Relaxed structures from a DFT study of these cases:
- interstitial F in TaSi2 (P6222)
- off-center F on Ta's site in TaSi2 (P6222)
- off-center F on Si's site in TaSi2 (P6222)

They can include metastable forms and reference structures, such as a clean host or a free molecule. Learned potentials proposed many of the starting structures, and made any amorphous part.

A periodic cell (FSi161Ta81), relaxed in r2SCAN:
243
Lattice="14.3266 0 0 -7.1633 12.4072 0 0 0 19.6811" pbc="T T T"
Ta 3.589 2.073 1.046
Si 1.223 3.485 0.989
Si 1.189 0.716 1.118
Si 5.89 0.66 1.114
Si 10.689 0.657 1.093
Ta -1.185 2.061 1.092
Ta 8.358 2.067 1.093
Si 6.03 3.485 1.099
Si 10.802 3.474 1.092
Si -1.249 4.788 1.105
Si 8.301 4.791 1.098
Ta -3.58 6.199 1.09
Ta 1.184 6.199 1.097
Ta 5.964 6.203 1.094
Si -1.138 7.615 1.088
Si 3.644 7.617 1.099
Si 8.412 7.611 1.093
Si -3.634 8.922 1.089
Si 1.135 8.921 1.095
Si 5.911 8.925 1.095
Ta -5.965 10.336 1.094
Ta -1.186 10.334 1.091
Ta 3.584 10.343 1.093
Si -3.517 11.747 1.088
Si 6.029 11.747 1.089
Si 1.248 11.752 1.096
Si 3.484 4.743 1.16
Ta 7.157 0.003 3.283
Si -0.034 1.206 3.27
Si 9.553 1.307 3.28
Si 4.67 1.381 3.289
Si 7.153 2.814 3.28
Si 11.951 2.83 3.275
Ta 0.031 4.113 3.286
Ta 9.558 4.132 3.282
Ta 4.813 4.158 3.3
Si -2.391 5.445 3.279
Si 7.154 5.433 3.286
Si 2.415 5.56 3.284
Si 9.553 6.95 3.277
Si -0.004 6.965 3.281
Si 4.782 6.958 3.282
Ta -2.385 8.271 3.278
Ta 2.388 8.271 3.284
Ta 7.162 8.264 3.28
Si -4.773 9.568 3.276
Si 0 9.589 3.283
Si 4.772 9.58 3.281
Si -2.381 11.105 3.276
Si 2.379 11.092 3.281
Si 7.152 11.061 3.274
Ta -4.786 12.307 3.28
Ta 4.771 12.384 3.279
F 1.881 2.952 3.5
Si 3.611 0.7 5.437
Ta 1.2 2.111 5.398
Si 8.415 0.659 5.469
Si 13.181 0.66 5.471
Ta 5.977 2.064 5.474
Ta 10.746 2.076 5.464
Si -1.246 3.486 5.454
Si 3.602 3.5 5.528
Si 8.306 3.476 5.467
Si 1.242 4.838 5.484
Si 6.04 4.793 5.489
Si 10.805 4.796 5.468
Ta -1.19 6.204 5.459
Ta 3.6 6.215 5.48
Ta 8.366 6.202 5.466
Si -3.637 7.616 5.464
Si 1.128 7.63 5.471
Si 5.919 7.619 5.475
Si -1.141 8.933 5.466
Si 3.643 8.923 5.476
Si 8.413 8.924 5.469
Ta -3.59 10.346 5.458
Ta 1.184 10.348 5.473
Ta 5.964 10.34 5.472
Si -6.036 11.747 5.47
Si -1.257 11.759 5.468
Si 3.519 11.754 5.47
Si 1.151 0.67 7.636
Ta -1.178 2.077 7.643
Si 1.253 3.469 7.642
Si -1.247 4.793 7.647
Si -3.637 8.93 7.649
Si -3.517 11.759 7.641
Si 5.914 0.656 7.657
Si 10.692 0.662 7.654
Ta 3.591 2.064 7.675
Ta 8.367 2.071 7.658
Si 6.039 3.479 7.662
Si 10.809 3.482 7.651
Si 3.537 4.796 7.656
Si 8.307 4.795 7.656
Ta -3.581 6.207 7.655
Ta 1.202 6.209 7.66
Ta 5.976 6.209 7.665
Si -1.134 7.618 7.652
Si 3.645 7.624 7.663
Si 8.417 7.617 7.655
Si 1.139 8.932 7.657
Si 5.917 8.929 7.658
Ta -5.967 10.345 7.652
Ta -1.189 10.34 7.654
Ta 3.587 10.345 7.657
Si 1.255 11.754 7.657
Si 6.027 11.755 7.655
Ta 2.389 0.005 9.832
Ta 7.165 0 9.843
Ta 11.942 0.002 9.84
Si 0.002 1.314 9.838
Si 4.782 1.31 9.848
Si 9.554 1.311 9.842
Si 2.388 2.83 9.843
Si 7.17 2.823 9.844
Si 11.946 2.823 9.838
Ta 0.003 4.14 9.835
Ta 4.781 4.132 9.841
Ta 9.557 4.134 9.841
Si -2.384 5.448 9.838
Si 7.169 5.445 9.845
Si 2.391 5.45 9.846
Si 0 6.963 9.842
Si 4.777 6.962 9.846
Si 9.554 6.961 9.841
Ta -2.386 8.273 9.839
Ta 2.39 8.272 9.844
Ta 7.166 8.272 9.843
Si -4.773 9.584 9.838
Si 0.001 9.585 9.842
Si 4.778 9.585 9.843
Si -2.389 11.096 9.838
Si 2.391 11.097 9.842
Si 7.166 11.099 9.839
Si 3.638 0.656 12.025
Si 8.416 0.657 12.029
Si 13.194 0.657 12.024
Ta 1.196 2.068 12.025
Ta 5.971 2.07 12.03
Ta 10.747 2.069 12.025
Si -1.25 3.482 12.022
Si 3.527 3.481 12.027
Si 8.303 3.48 12.029
Si 1.251 4.794 12.025
Si 6.029 4.793 12.03
Si 10.805 4.793 12.026
Ta -1.193 6.205 12.026
Ta 3.582 6.206 12.03
Ta 8.359 6.205 12.028
Si -3.638 7.616 12.027
Si 1.137 7.617 12.028
Si 5.913 7.616 12.029
Si -1.136 8.929 12.027
Si 3.641 8.929 12.029
Si 8.417 8.928 12.026
Ta -3.581 10.339 12.026
Ta 1.194 10.341 12.028
Ta 5.972 10.34 12.027
Si -6.024 11.752 12.023
Si -1.252 11.751 12.027
Si 3.525 11.752 12.028
Si 1.137 0.656 14.21
Si 5.91 0.655 14.214
Si 10.685 0.657 14.213
Ta -1.196 2.07 14.207
Ta 3.58 2.066 14.211
Ta 8.355 2.068 14.216
Si 1.25 3.482 14.21
Si 6.027 3.481 14.216
Si 10.801 3.48 14.213
Si -1.255 4.793 14.21
Si 3.523 4.793 14.214
Si 8.297 4.792 14.215
Ta 1.194 6.206 14.211
Ta 5.968 6.204 14.217
Ta 10.743 6.204 14.213
Si -1.136 7.616 14.213
Si 3.64 7.617 14.216
Si 8.413 7.616 14.215
Si -3.641 8.927 14.213
Si 1.135 8.928 14.214
Si 5.911 8.928 14.215
Ta -5.97 10.339 14.212
Ta -1.195 10.339 14.214
Ta 3.581 10.341 14.215
Si -3.524 11.75 14.213
Si 1.252 11.751 14.215
Si 6.026 11.75 14.213
Si -0.009 1.303 16.383
Si 4.772 1.311 16.401
Si 9.547 1.309 16.402
Si 2.389 2.832 16.39
Si 7.158 2.819 16.404
Si 11.935 2.819 16.397
Ta -0.005 4.132 16.394
Ta 4.773 4.137 16.401
Ta 9.547 4.131 16.4
Si -2.391 5.443 16.398
Si 7.159 5.445 16.404
Si 2.388 5.453 16.398
Si -0.001 6.959 16.399
Si 4.77 6.954 16.41
Si 9.548 6.957 16.401
Ta -2.39 8.268 16.399
Ta 2.385 8.269 16.402
Ta 7.159 8.268 16.402
Si -4.778 9.581 16.4
Si -0.002 9.582 16.401
Si 4.772 9.58 16.402
Si -2.388 11.095 16.401
Si 2.385 11.092 16.402
Si 7.164 11.091 16.402
Ta -4.779 12.405 16.396
Ta -0.002 12.405 16.4
Ta 4.771 12.402 16.398
Ta 1.181 2.057 18.543
Si 3.626 0.656 18.584
Si 8.41 0.655 18.589
Si 13.189 0.656 18.583
Ta 5.952 2.067 18.599
Ta 10.74 2.066 18.584
Si -1.257 3.472 18.58
Si 3.512 3.478 18.58
Si 8.295 3.481 18.591
Si 1.236 4.793 18.576
Si 6.017 4.791 18.593
Si 10.801 4.788 18.585
Ta -1.197 6.2 18.584
Ta 3.573 6.195 18.61
Ta 8.355 6.2 18.589
Si -3.642 7.613 18.585
Si 1.135 7.615 18.588
Si 5.91 7.612 18.589
Si -1.139 8.925 18.584
Si 3.634 8.922 18.592
Si 8.413 8.926 18.587
Ta -3.583 10.335 18.585
Ta 1.187 10.339 18.589
Ta 5.965 10.335 18.587
Si 3.52 11.75 18.588
Si -6.033 11.754 18.596
Si -1.252 11.756 18.592
